Relaxed structures from a DFT study of the I2 stacking fault on (0001) in a random wurtzite Ga0.917Sc0.083N alloy

They can include metastable forms and reference structures, such as a clean host or a free molecule. Learned potentials proposed many of the starting structures, and made any amorphous part.

The alloy (Ga66N72Sc6), relaxed in r2SCAN:
144
Lattice="9.6379 -5.5644 0 0 11.1289 0 -1.6063 -0.9274 15.6192" pbc="T T T"
Ga 8.054 -2.8 0.341
Ga 0.009 0.008 0.322
Ga 3.178 -0.02 0.34
Sc 6.398 -0.021 0.282
Ga 1.62 2.78 0.338
Ga 8.04 2.842 0.316
Ga 0.048 5.548 0.296
Ga 3.211 5.559 0.331
Ga 6.428 5.572 0.331
Ga 1.597 8.34 0.326
Ga 4.782 8.313 0.317
Ga 4.824 2.815 0.355
N 0.096 5.524 2.242
N 4.79 -2.8 2.276
N 8.033 -2.777 2.327
N 0.021 0.019 2.277
N 3.192 -0.013 2.302
N 6.34 -0.034 2.335
N 1.631 2.771 2.292
N 4.832 2.789 2.321
N 8.033 2.896 2.273
N 3.23 5.557 2.291
N 6.417 5.576 2.293
N 1.605 8.343 2.286
Ga 8.041 -4.663 2.912
Ga 3.202 -1.861 2.936
Ga 6.371 -1.872 2.933
Ga 1.608 0.931 2.938
Sc 8.049 0.935 2.942
Ga 0.051 3.71 2.917
Ga 3.22 3.712 2.941
Ga 1.64 6.487 2.926
Ga 4.816 6.493 2.927
Ga 0.019 9.308 2.925
Ga 4.776 0.926 2.956
Ga 6.422 3.739 2.961
N 8.045 -4.75 4.849
N 3.189 -1.851 4.892
N 6.318 -1.813 4.874
N 1.599 0.929 4.898
N 4.787 0.934 4.914
N 3.225 3.718 4.9
N 0.102 3.767 4.86
N 1.623 6.506 4.888
N 4.812 6.503 4.882
N 0.02 9.259 4.883
N 8.039 0.906 4.995
N 6.42 3.689 4.952
Ga 4.778 -2.773 5.54
Sc 8.034 -2.781 5.49
Ga 0.011 -0.031 5.538
Ga 3.191 -0.008 5.542
Ga 6.391 0.01 5.549
Ga 1.63 2.784 5.535
Ga 8.071 2.77 5.543
Ga 3.218 5.572 5.528
Ga 6.416 5.577 5.511
Ga 1.611 8.342 5.535
Ga 4.789 2.767 5.55
Ga 0.044 5.575 5.562
N 6.427 5.706 7.449
N 4.808 -2.757 7.498
N -0.002 -0.004 7.505
N 3.179 -0.025 7.499
N 6.424 -0.006 7.504
N 4.718 2.725 7.513
N 8.151 2.726 7.475
N 1.577 2.769 7.495
N 0.032 5.547 7.513
N 3.218 5.577 7.484
N 1.629 8.336 7.492
N 8.038 -2.753 7.562
Ga 8.042 -4.602 8.146
Ga 3.207 -1.864 8.142
Ga 4.792 0.872 8.125
Ga 8.056 0.9 8.126
Ga 3.156 3.725 8.116
Sc 6.454 3.734 8.057
Ga 1.615 6.494 8.144
Ga 4.809 6.529 8.133
Ga 0.044 9.263 8.139
Ga 6.417 -1.853 8.159
Ga 1.6 0.925 8.155
Ga 0.003 3.715 8.16
N 8.039 -4.625 10.097
N 3.205 -1.893 10.097
N 6.424 -1.878 10.115
N 4.823 0.808 10.063
N 1.609 0.929 10.138
N 8.027 0.925 10.093
N -0.023 3.726 10.108
N 3.112 3.783 10.054
N 6.515 3.767 10.117
N 1.59 6.505 10.099
N 4.816 6.491 10.096
N 0.02 9.269 10.091
Ga 4.818 -2.792 10.746
Ga 8.035 -2.785 10.733
Ga 3.229 -0.055 10.727
Ga -0.025 -0.018 10.728
Ga 6.437 -0.033 10.739
Ga 1.577 2.824 10.729
Sc 4.804 2.78 10.695
Ga 8.061 2.781 10.744
Ga -0.007 5.574 10.742
Ga 3.19 5.597 10.74
Ga 1.599 8.34 10.737
Ga 6.44 5.596 10.752
N 4.833 -2.796 12.706
N 8.052 -2.792 12.688
N -0.096 -0.062 12.673
N 3.316 -0.065 12.674
N 6.444 -0.01 12.704
N 8.016 2.764 12.705
N 1.617 2.896 12.669
N -0.012 5.583 12.7
N 3.216 5.596 12.705
N 6.408 5.58 12.71
N 1.585 8.337 12.686
N 4.813 2.801 12.761
Ga 8.009 -4.639 13.345
Ga 3.204 -1.901 13.313
Ga 6.452 -1.874 13.321
Sc 1.612 0.926 13.295
Ga 4.853 0.94 13.34
Ga 8.027 0.927 13.345
Ga -0.001 3.737 13.327
Ga 6.428 3.726 13.34
Ga 1.594 6.491 13.339
Ga -0.026 9.245 13.34
Ga 3.218 3.754 13.36
Ga 4.819 6.498 13.355
N 8.049 -4.64 15.311
N 3.099 -1.927 15.257
N 6.516 -1.909 15.275
N 8.022 0.928 15.309
N 4.827 1.025 15.294
N 0.032 3.695 15.283
N 3.21 3.733 15.32
N 6.437 3.753 15.297
N 1.579 6.468 15.299
N 4.819 6.5 15.321
N -0.022 9.262 15.302
N 1.624 0.92 15.38

The alloy (Ga66N72Sc6), relaxed in r2SCAN:
144
Lattice="9.6379 -5.5644 0 0 11.1289 0 0 1.8548 15.6199" pbc="T T T"
Ga 8.028 -2.774 0.327
Ga 3.206 -0.012 0.343
Ga 6.389 -0.035 0.32
Ga 0.012 0.063 0.315
Ga 1.605 2.795 0.337
Ga 4.787 2.773 0.344
Sc 8.002 2.777 0.275
Ga 0.018 5.549 0.342
Ga 3.224 5.561 0.326
Ga 6.428 5.596 0.337
Ga 1.656 8.329 0.296
Ga 4.82 8.336 0.328
N 1.704 8.303 2.241
N 8.019 -2.771 2.29
N 3.211 -0.011 2.3
N 6.395 -0.019 2.278
N 9.637 0.004 2.328
N 1.616 2.804 2.289
N 4.803 2.78 2.305
N 7.948 2.752 2.329
N 3.24 5.548 2.283
N 6.433 5.567 2.306
N 4.838 8.335 2.288
N 0.003 11.242 2.271
Ga 6.42 -1.854 2.928
Ga 4.808 0.926 2.934
Ga 7.977 0.914 2.93
Ga 1.624 0.962 2.928
Ga 0.001 3.685 2.918
Ga 3.212 3.712 2.939
Ga 1.659 6.488 2.912
Ga 4.826 6.491 2.937
Sc 0.02 9.281 2.941
Ga 3.248 9.263 2.931
Ga 6.387 3.711 2.958
Ga 8.025 6.519 2.953
N 6.418 -1.844 4.883
N 1.625 0.913 4.886
N 4.795 0.934 4.89
N 7.925 0.973 4.871
N 0.01 3.598 4.854
N 3.204 3.712 4.899
N 6.395 3.718 4.914
N 1.71 6.549 4.856
N 4.832 6.499 4.896
N 8.026 6.471 4.945
N 3.231 9.286 4.891
N 0.009 9.253 4.995
Ga 8.021 -2.772 5.513
Ga 3.218 -0.004 5.533
Ga 6.385 0.01 5.536
Ga 1.615 2.751 5.539
Ga 4.798 2.776 5.542
Ga 7.998 2.793 5.549
Sc 0.002 5.568 5.488
Ga 3.237 5.567 5.534
Ga 6.396 5.55 5.55
Ga 4.825 8.352 5.53
Ga 0.037 11.117 5.543
Ga 1.651 8.356 5.563
N 8.033 -2.644 7.452
N 3.235 -0.011 7.488
N 6.416 0.025 7.494
N 1.603 2.778 7.506
N 4.786 2.758 7.499
N 8.031 2.777 7.505
N 6.325 5.507 7.51
N 3.183 5.552 7.493
N 1.639 8.329 7.515
N 4.825 8.356 7.485
N 0.117 11.074 7.477
N 0.005 5.596 7.56
Ga 6.416 -1.817 8.13
Ga 1.651 0.916 8.14
Ga 4.813 0.916 8.137
Ga 0.01 3.747 8.145
Ga 6.399 3.656 8.124
Ga 4.763 6.504 8.119
Sc 8.059 6.515 8.064
Ga 0.025 9.247 8.127
Ga 3.224 9.278 8.143
Ga 8.023 0.93 8.158
Ga 3.205 3.709 8.152
Ga 1.609 6.496 8.16
N 6.423 -1.853 10.091
N 1.63 0.921 10.094
N 4.812 0.885 10.089
N 8.028 0.906 10.113
N 6.428 3.592 10.063
N 0.007 3.729 10.098
N 3.211 3.714 10.134
N 9.636 3.707 10.095
N 1.583 6.506 10.108
N 8.12 6.545 10.125
N 4.722 6.558 10.058
N 3.202 9.29 10.099
Ga 8.046 -2.747 10.743
Ga 3.213 -0.004 10.748
Ga 6.425 -0.007 10.748
Ga 4.828 2.721 10.711
Ga 8.044 2.749 10.737
Ga 1.579 2.765 10.725
Ga -0.001 5.57 10.743
Ga 3.181 5.606 10.735
Sc 6.411 5.556 10.714
Ga 1.608 8.353 10.733
Ga 4.802 8.375 10.735
Ga 0.033 11.127 10.747
N 4.899 2.702 12.646
N 8.014 -2.76 12.694
N 3.208 -0.003 12.706
N 6.441 -0.012 12.708
N 1.5 2.723 12.668
N 8.053 2.775 12.703
N 9.628 5.544 12.711
N 0.007 5.575 12.705
N 3.216 5.678 12.68
N 1.618 8.362 12.685
N 4.835 8.364 12.696
N 6.426 5.556 12.789
Ga 6.427 -1.849 13.348
Ga 9.61 -1.844 13.334
Ga 1.585 0.903 13.344
Ga 4.832 0.892 13.34
Ga 8.037 0.927 13.347
Sc 3.209 3.703 13.29
Ga 6.428 3.671 13.328
Ga 1.6 6.527 13.343
Ga 8.039 6.523 13.332
Ga 0.023 9.258 13.327
Ga 3.224 9.27 13.329
Ga 4.829 6.525 13.366
N 6.424 -1.837 15.309
N 1.6 0.927 15.309
N 4.794 0.899 15.302
N 8.03 0.936 15.315
N 6.312 3.634 15.27
N 0.004 3.755 15.291
N 1.618 6.492 15.31
N 4.828 6.492 15.326
N 8.045 6.61 15.284
N 0.087 9.223 15.281
N 3.246 9.256 15.282
N 3.188 3.7 15.372

The alloy (Ga66N72Sc6), relaxed in r2SCAN:
144
Lattice="9.6379 -5.5644 0 0 11.1289 0 1.6063 -0.9274 15.6211" pbc="T T T"
Ga 9.642 -5.554 0.33
Ga 7.996 -2.811 0.314
Ga 3.219 -0.002 0.338
Ga 6.388 -0.02 0.327
Sc 9.606 -0.011 0.277
Ga 4.844 2.779 0.342
Ga 8.033 2.815 0.335
Ga 3.259 5.55 0.301
Ga 6.433 5.558 0.329
Ga 4.81 8.337 0.326
Ga 1.612 8.402 0.311
Ga 1.625 2.77 0.361
N 3.308 5.523 2.245
N 9.63 -5.551 2.292
N 8.002 -2.797 2.274
N 3.23 0.007 2.289
N 6.402 -0.008 2.291
N 9.55 -0.033 2.33
N 1.603 2.792 2.343
N 4.857 2.77 2.296
N 8.039 2.786 2.305
N 6.448 5.557 2.29
N 4.815 8.341 2.286
N 1.605 8.455 2.268
Ga 8.03 -4.633 2.927
Ga 6.413 -1.858 2.931
Ga 9.58 -1.868 2.937
Ga 3.228 -1.829 2.93
Ga 1.616 0.9 2.916
Ga 4.819 0.929 2.938
Ga 3.269 3.707 2.916
Ga 6.438 3.714 2.944
Sc 1.622 6.496 2.944
Ga 4.855 6.485 2.925
Ga 7.987 0.927 2.951
Ga 9.632 3.736 2.953
N 8.026 -4.625 4.882
N 6.401 -1.85 4.888
N 9.529 -1.81 4.877
N 1.621 0.814 4.852
N 4.812 0.928 4.898
N 8 0.934 4.908
N 6.441 3.719 4.901
N 9.633 3.688 4.945
N 3.318 3.766 4.86
N 4.838 6.505 4.887
N 3.232 9.256 4.887
N 1.614 6.47 4.997
Ga 9.629 -5.553 5.509
Ga 7.989 -2.772 5.539
Ga 3.223 -0.033 5.539
Ga 6.404 -0.007 5.54
Sc 1.61 2.784 5.487
Ga 4.845 2.784 5.535
Ga 8.003 2.766 5.548
Ga 6.432 5.572 5.529
Ga 1.644 8.333 5.545
Ga 4.825 8.341 5.534
Ga 9.603 0.011 5.55
Ga 3.259 5.574 5.562
N 9.639 -5.424 7.448
N 4.842 -2.793 7.489
N 8.019 -2.757 7.498
N 3.21 -0.003 7.506
N 6.393 -0.024 7.496
N 9.636 -0.005 7.505
N 7.931 2.723 7.508
N 4.789 2.769 7.495
N 3.245 5.548 7.515
N 6.429 5.577 7.484
N 1.724 8.292 7.478
N 1.612 2.813 7.56
Ga 8.022 -4.602 8.13
Ga 3.259 -1.865 8.139
Ga 6.418 -1.862 8.139
Ga 8.004 0.873 8.125
Ga 1.615 0.964 8.146
Ga 6.37 3.723 8.115
Sc 9.664 3.734 8.058
Ga 1.632 6.465 8.127
Ga 4.828 6.496 8.146
Ga 9.629 -1.853 8.158
Ga 4.814 0.925 8.152
Ga 3.213 3.715 8.161
N 3.238 -1.856 10.092
N 6.414 -1.889 10.091
N 9.633 -1.878 10.115
N 8.036 0.809 10.062
N 1.61 0.944 10.1
N 4.824 0.928 10.133
N 3.186 3.726 10.111
N 6.33 3.779 10.052
N 9.723 3.767 10.117
N 1.603 6.492 10.095
N 4.802 6.51 10.103
N 8.028 6.485 10.091
Ga 8.022 -2.796 10.732
Ga 6.442 -0.055 10.73
Ga 3.188 -0.011 10.725
Ga 9.65 -0.032 10.737
Ga 1.604 2.783 10.743
Ga 4.79 2.821 10.719
Sc 8.019 2.774 10.708
Ga 3.208 5.575 10.744
Ga 6.401 5.593 10.735
Ga 4.817 8.346 10.749
Ga 1.638 8.354 10.735
Ga 9.652 -5.535 10.756
N 4.813 -2.779 12.707
N 8.024 -2.813 12.681
N 6.527 -0.065 12.676
N 3.115 -0.044 12.668
N 9.665 -0.011 12.702
N 1.608 2.784 12.708
N 4.833 2.891 12.655
N 3.205 5.586 12.705
N 6.422 5.583 12.698
N 9.618 5.572 12.716
N 1.601 8.349 12.689
N 8.038 2.772 12.78
Ga 6.441 -1.888 13.341
Ga 9.61 -1.877 13.309
Sc 4.826 0.929 13.3
Ga 3.223 3.729 13.321
Ga 6.44 3.739 13.349
Ga 1.608 6.519 13.326
Ga 4.813 6.497 13.343
Ga 8.02 6.487 13.345
Ga 3.193 9.266 13.335
Ga 1.579 0.929 13.351
Ga 8.071 0.907 13.364
Ga 9.646 3.716 13.352
N 6.403 -1.871 15.303
N 9.524 -1.923 15.253
N 3.219 -1.816 15.291
N 1.608 0.939 15.32
N 8.049 0.912 15.326
N 3.3 3.66 15.278
N 6.457 3.698 15.3
N 9.648 3.732 15.315
N 4.809 6.492 15.306
N 8.006 6.468 15.304
N 1.61 6.6 15.278
N 4.838 0.923 15.386

The alloy (Ga66N72Sc6), relaxed in r2SCAN:
144
Lattice="9.6379 -5.5644 0 0 11.1289 0 0 -1.8548 15.6213" pbc="T T T"
Ga 8.032 -4.649 0.318
Ga 6.415 -1.884 0.311
Ga 3.221 -1.848 0.314
Ga 1.597 0.916 0.339
Ga 4.78 0.933 0.345
Sc 8.011 0.934 0.253
Ga 0.011 3.651 0.291
Ga 3.208 3.725 0.332
Ga 6.399 3.737 0.315
Ga 1.662 6.513 0.299
Ga 4.823 6.505 0.329
Ga 0.02 9.286 0.321
N 0.003 3.596 2.242
N 1.702 6.54 2.248
N 8.029 -4.658 2.28
N 3.225 -1.837 2.276
N 6.413 -1.848 2.269
N 1.604 0.902 2.297
N 4.799 0.931 2.305
N 7.953 0.967 2.329
N 3.224 3.727 2.284
N 6.417 3.723 2.291
N 9.634 3.686 2.282
N 4.84 6.508 2.287
Ga 9.637 -5.593 2.908
Ga 4.817 -2.773 2.924
Ga 8.004 -2.802 2.896
Ga 3.207 -0.002 2.937
Ga 6.389 -0.001 2.945
Ga 1.638 2.761 2.904
Ga 4.818 2.788 2.928
Sc 0.019 5.547 2.934
Ga 3.25 5.579 2.925
Ga 6.424 5.57 2.922
Ga 1.632 8.364 2.913
Ga 8.01 2.799 2.96
N 7.941 -2.732 4.849
N 0.009 -0.093 4.85
N 4.796 -2.773 4.883
N 3.203 -0.001 4.898
N 6.397 -0.003 4.907
N 1.694 2.831 4.855
N 4.83 2.79 4.891
N 3.23 5.578 4.888
N 6.419 5.581 4.879
N 1.621 8.332 4.876
N 8.025 2.769 4.953
N 0.009 5.539 4.995
Ga 6.392 -3.69 5.525
Sc 9.635 -3.703 5.529
Ga 1.61 -0.957 5.533
Ga 4.797 -0.933 5.543
Ga 6.394 1.835 5.544
Ga 3.233 1.857 5.529
Ga 4.827 4.645 5.526
Ga 8.022 4.655 5.512
Ga 0.037 7.402 5.541
Ga 3.217 7.417 5.53
Ga 8 -0.918 5.554
Ga 1.651 4.644 5.561
N 8.034 4.78 7.45
N 6.42 -3.68 7.489
N 1.602 -0.931 7.502
N 4.787 -0.95 7.499
N 8.031 -0.934 7.508
N 3.18 1.843 7.49
N 6.322 1.794 7.506
N 1.639 4.619 7.515
N 4.825 4.649 7.482
N 0.119 7.361 7.475
N 3.237 7.41 7.485
N 0.004 1.887 7.589
Sc 8.058 2.806 8.049
Ga 4.815 -2.791 8.134
Ga 6.4 -0.054 8.128
Ga 3.205 0 8.149
Ga 4.762 2.795 8.112
Ga 0.025 5.537 8.131
Ga 3.223 5.57 8.14
Ga 6.417 5.604 8.126
Ga 1.652 8.335 8.135
Ga 8.02 -2.776 8.173
Ga 0.01 0.032 8.154
Ga 1.613 2.789 8.168
N 4.813 -2.82 10.086
N 8.028 -2.801 10.128
N 6.433 -0.118 10.069
N 0.006 0.012 10.103
N 3.214 0.005 10.131
N 9.633 -0.004 10.102
N 1.584 2.799 10.113
N 8.121 2.836 10.109
N 4.718 2.852 10.05
N 3.2 5.585 10.096
N 6.425 5.563 10.088
N 1.633 8.341 10.088
Ga 6.42 -3.722 10.742
Ga 4.83 -0.984 10.716
Ga 1.585 -0.945 10.723
Ga 0.003 1.853 10.739
Ga 3.182 1.896 10.733
Sc 6.41 1.854 10.7
Ga 1.608 4.648 10.739
Ga 4.799 4.668 10.729
Ga 8.044 4.662 10.748
Ga 0.033 7.424 10.738
Ga 3.214 7.419 10.745
Ga 8.044 -0.957 10.759
N 6.431 -3.735 12.695
N 1.513 -0.989 12.662
N 4.907 -0.995 12.654
N 8.052 -0.934 12.743
N 0.015 1.843 12.698
N 9.632 1.848 12.695
N 3.214 1.972 12.676
N 8.009 4.635 12.705
N 1.616 4.66 12.693
N 4.826 4.663 12.688
N 3.215 7.428 12.703
N 6.415 1.868 12.769
Ga 9.612 -5.584 13.332
Ga 4.843 -2.806 13.34
Ga 8.037 -2.823 13.324
Sc 3.211 0.001 13.298
Ga 6.421 0.003 13.335
Ga 1.597 2.818 13.337
Ga 8.036 2.782 13.35
Ga 0.031 5.58 13.33
Ga 3.224 5.576 13.332
Ga 6.424 5.559 13.347
Ga 1.59 8.326 13.344
Ga 4.818 2.83 13.359
N 8.034 -2.901 15.268
N 4.825 -2.775 15.301
N 0.004 -0.043 15.284
N 6.303 0.059 15.274
N 1.6 2.79 15.301
N 4.798 2.814 15.316
N 8.036 2.773 15.312
N 6.425 5.544 15.304
N 0.101 5.615 15.273
N 3.251 5.583 15.284
N 1.62 8.354 15.305
N 3.182 0.009 15.374

The alloy (Ga66N72Sc6), relaxed in r2SCAN:
144
Lattice="9.6379 -5.5644 0 0 11.1289 0 1.6063 0.9274 15.6212" pbc="T T T"
Ga 6.425 -1.884 0.317
Ga 9.651 -1.895 0.31
Ga 1.596 0.91 0.342
Ga 4.793 0.931 0.34
Sc 8.032 0.924 0.261
Ga 3.204 3.713 0.336
Ga 6.394 3.74 0.311
Ga 9.637 3.746 0.312
Ga 1.64 6.475 0.296
Ga 4.82 6.502 0.325
Ga 8.028 6.488 0.329
Ga 3.24 9.287 0.296
N 1.611 6.385 2.247
N 3.303 9.322 2.245
N 9.641 -1.877 2.276
N 6.446 -1.843 2.279
N 1.593 0.897 2.298
N 4.832 0.938 2.298
N 8.019 0.938 2.337
N 3.216 3.699 2.293
N 6.399 3.724 2.282
N 9.545 3.761 2.268
N 4.83 6.507 2.277
N 8.022 6.506 2.296
Ga 8.033 -2.775 2.92
Ga 3.234 0.014 2.922
Ga 6.422 0.002 2.944
Ga 9.616 -0.023 2.915
Ga 1.612 2.753 2.905
Ga 4.816 2.784 2.93
Ga 7.99 2.796 2.938
Ga 3.244 5.551 2.909
Ga 6.422 5.572 2.927
Sc 1.609 8.341 2.91
Ga 4.853 8.36 2.919
Ga 9.609 5.577 2.955
N 1.619 2.685 4.847
N 8.027 -2.767 4.878
N 3.227 -0.018 4.882
N 6.401 0.002 4.899
N 9.557 0.042 4.866
N 4.813 2.782 4.894
N 8.007 2.791 4.902
N 9.629 5.544 4.948
N 3.302 5.614 4.857
N 6.436 5.573 4.89
N 4.834 8.36 4.883
N 1.61 8.324 4.976
Ga 9.631 -3.695 5.506
Ga 4.821 -0.933 5.537
Ga 8.001 -0.912 5.532
Ga 3.221 1.823 5.532
Ga 6.408 1.85 5.538
Ga 9.607 1.865 5.549
Sc 1.612 4.637 5.534
Ga 4.84 4.639 5.529
Ga 7.999 4.621 5.549
Ga 6.431 7.428 5.524
Ga 1.641 10.183 5.54
Ga 3.252 7.429 5.553
N 9.642 -3.567 7.445
N 4.842 -0.937 7.49
N 8.027 -0.899 7.494
N 6.396 1.834 7.497
N 3.21 1.851 7.502
N 9.638 1.851 7.504
N 4.788 4.626 7.49
N 7.929 4.579 7.51
N 3.243 7.404 7.51
N 6.431 7.432 7.48
N 1.725 10.143 7.474
N 1.612 4.668 7.593
Ga 8.024 -2.744 8.125
Ga 3.258 -0.011 8.137
Ga 6.421 -0.008 8.134
Ga 8.007 2.729 8.127
Ga 4.813 2.782 8.148
Ga 6.367 5.58 8.113
Sc 9.665 5.589 8.052
Ga 1.631 8.319 8.131
Ga 4.828 8.352 8.141
Ga 9.627 0.008 8.17
Ga 1.618 2.812 8.153
Ga 3.22 5.574 8.167
N 8.031 -2.785 10.087
N 3.239 -0.005 10.091
N 6.419 -0.037 10.087
N 9.635 -0.017 10.126
N 8.04 2.664 10.067
N 1.613 2.793 10.101
N 4.82 2.786 10.13
N 3.19 5.582 10.112
N 6.324 5.636 10.051
N 9.727 5.62 10.111
N 1.602 8.344 10.101
N 4.805 8.366 10.098
Ga 9.652 -3.682 10.75
Ga 4.821 -0.928 10.747
Ga 8.027 -0.94 10.738
Ga 3.191 1.838 10.726
Ga 6.438 1.799 10.716
Ga 1.609 4.634 10.735
Sc 8.016 4.635 10.699
Ga 4.789 4.677 10.729
Ga 3.214 7.43 10.74
Ga 6.404 7.451 10.732
Ga 1.638 10.206 10.738
Ga 9.651 1.825 10.758
N 9.617 -3.705 12.706
N 8.041 -0.954 12.689
N 4.822 -0.921 12.707
N 3.117 1.796 12.667
N 6.517 1.789 12.654
N 9.662 1.847 12.742
N 1.62 4.623 12.693
N 4.821 4.75 12.67
N 3.22 7.44 12.694
N 6.43 7.446 12.693
N 1.598 10.197 12.696
N 8.018 4.649 12.768
Ga 8.03 -2.785 13.348
Ga 3.196 -0.021 13.343
Ga 6.456 -0.024 13.332
Ga 9.645 -0.042 13.321
Ga 1.58 2.768 13.343
Sc 4.819 2.781 13.3
Ga 8.034 2.784 13.338
Ga 3.203 5.592 13.327
Ga 9.637 5.571 13.343
Ga 1.637 8.366 13.332
Ga 4.825 8.355 13.34
Ga 6.42 5.61 13.358
N 8.028 -2.801 15.306
N 9.645 -0.122 15.263
N 3.226 0.005 15.304
N 6.448 0.008 15.288
N 1.609 2.75 15.305
N 7.928 2.838 15.28
N 3.207 5.552 15.283
N 6.395 5.59 15.314
N 9.628 5.571 15.3
N 1.71 8.409 15.277
N 4.84 8.354 15.299
N 4.792 2.78 15.377

The alloy (Ga66N72Sc6), relaxed in r2SCAN:
144
Lattice="9.6379 -5.5644 0 0 11.1289 0 -1.6063 0.9274 15.6197" pbc="T T T"
Sc 8.038 0.892 0.235
Ga 6.418 -1.898 0.318
Ga 3.224 -1.844 0.314
Ga 1.604 0.928 0.343
Ga 4.785 0.934 0.334
Ga 0.011 3.667 0.311
Ga 3.195 3.727 0.343
Ga 6.379 3.746 0.297
Ga 1.645 6.509 0.312
Ga 4.814 6.499 0.34
Ga 8.028 6.474 0.321
Ga 0.046 9.308 0.304
N 6.423 -1.875 2.281
N 3.233 -1.84 2.276
N 8.033 0.825 2.305
N 1.61 0.94 2.3
N 4.807 0.933 2.287
N 0.008 3.689 2.276
N 3.185 3.729 2.303
N 6.328 3.762 2.258
N 1.624 6.505 2.27
N 4.809 6.51 2.304
N 8.025 6.467 2.281
N 0.091 9.322 2.253
Ga 4.816 -2.772 2.925
Ga 8.038 -2.809 2.898
Ga 0.018 0.016 2.924
Ga 3.208 0.006 2.929
Ga 6.393 -0.022 2.919
Ga 1.603 2.783 2.936
Ga 4.78 2.791 2.924
Sc 8.029 2.786 2.929
Ga 0.039 5.545 2.911
Ga 3.212 5.575 2.937
Ga 6.4 5.579 2.945
Ga 1.642 8.359 2.916
N 8.045 -2.876 4.842
N 4.813 -2.767 4.881
N 3.19 0.005 4.887
N 6.33 0.042 4.867
N 1.601 2.781 4.898
N 4.797 2.783 4.892
N 6.421 5.545 4.94
N 0.099 5.608 4.86
N 3.226 5.573 4.897
N 1.624 8.358 4.881
N 0.013 11.113 4.884
N 8.035 2.762 4.991
Ga 6.419 -3.695 5.503
Ga 4.783 -0.913 5.535
Sc 8.033 -0.922 5.527
Ga 0.007 1.826 5.533
Ga 3.197 1.849 5.537
Ga 1.632 4.637 5.535
Ga 4.791 4.617 5.542
Ga 8.067 4.621 5.546
Ga 3.219 7.427 5.528
Ga 1.61 10.197 5.53
Ga 6.394 1.862 5.553
Ga 0.042 7.426 5.553
N 6.429 -3.569 7.443
N 1.63 -0.937 7.485
N 4.812 -0.9 7.496
N 3.183 1.833 7.495
N 6.424 1.849 7.507
N -0.003 1.852 7.502
N 1.576 4.625 7.494
N 4.718 4.576 7.505
N 8.148 4.58 7.48
N 0.031 7.403 7.509
N 3.218 7.431 7.483
N 8.036 -0.896 7.588
Ga 4.812 -2.746 8.126
Ga 0.046 -0.011 8.136
Ga 3.207 -0.008 8.134
Ga 4.794 2.729 8.129
Ga 1.601 2.781 8.149
Ga 8.056 2.754 8.131
Ga 3.157 5.578 8.114
Sc 6.451 5.589 8.055
Ga 1.615 8.352 8.139
Ga 8.041 -2.751 8.151
Ga 6.414 0.006 8.172
Ga 0.006 5.573 8.165
N 8.036 -2.771 10.1
N 0.027 -0.005 10.089
N 3.206 -0.037 10.086
N 6.422 -0.019 10.128
N 4.827 2.664 10.07
N 1.609 2.786 10.131
N 8.027 2.778 10.102
N -0.023 5.582 10.109
N 3.113 5.634 10.052
N 6.513 5.619 10.114
N 4.819 8.342 10.087
N 1.593 8.366 10.095
Ga 1.609 -0.929 10.745
Ga 4.812 -0.942 10.738
Ga 8.036 -0.931 10.736
Ga -0.022 1.839 10.722
Ga 3.225 1.798 10.719
Sc 4.803 4.635 10.706
Ga 8.065 4.642 10.737
Ga 1.574 4.678 10.729
Ga 0.002 7.43 10.739
Ga 3.191 7.451 10.729
Ga 6.439 -3.683 10.753
Ga 6.438 1.824 10.76
N 4.823 -0.958 12.689
N 1.611 -0.922 12.702
N 8.049 -0.941 12.693
N -0.096 1.8 12.661
N 3.304 1.786 12.659
N 6.449 1.844 12.746
N 8.028 4.633 12.694
N 1.602 4.754 12.67
N 0.009 7.442 12.693
N 3.216 7.447 12.689
N 6.404 7.42 12.711
N 4.805 4.649 12.776
Ga 8.006 -2.797 13.343
Ga 6.43 -0.052 13.313
Ga 3.24 -0.028 13.34
Sc 1.605 2.785 13.295
Ga 4.82 2.782 13.342
Ga 8.065 2.801 13.33
Ga -0.012 5.6 13.337
Ga 6.43 5.565 13.349
Ga 4.814 8.338 13.35
Ga 1.614 8.357 13.341
Ga -0.01 11.115 13.333
Ga 3.202 5.614 13.354
N 6.425 -0.149 15.249
N 8.034 -2.815 15.304
N 0.033 0.026 15.286
N 3.227 0.002 15.302
N 4.719 2.834 15.286
N -0.012 5.575 15.301
N 3.172 5.598 15.305
N 6.431 5.553 15.31
N 4.81 8.314 15.308
N -1.502 8.409 15.273
N 1.633 8.362 15.299
N 1.581 2.799 15.37
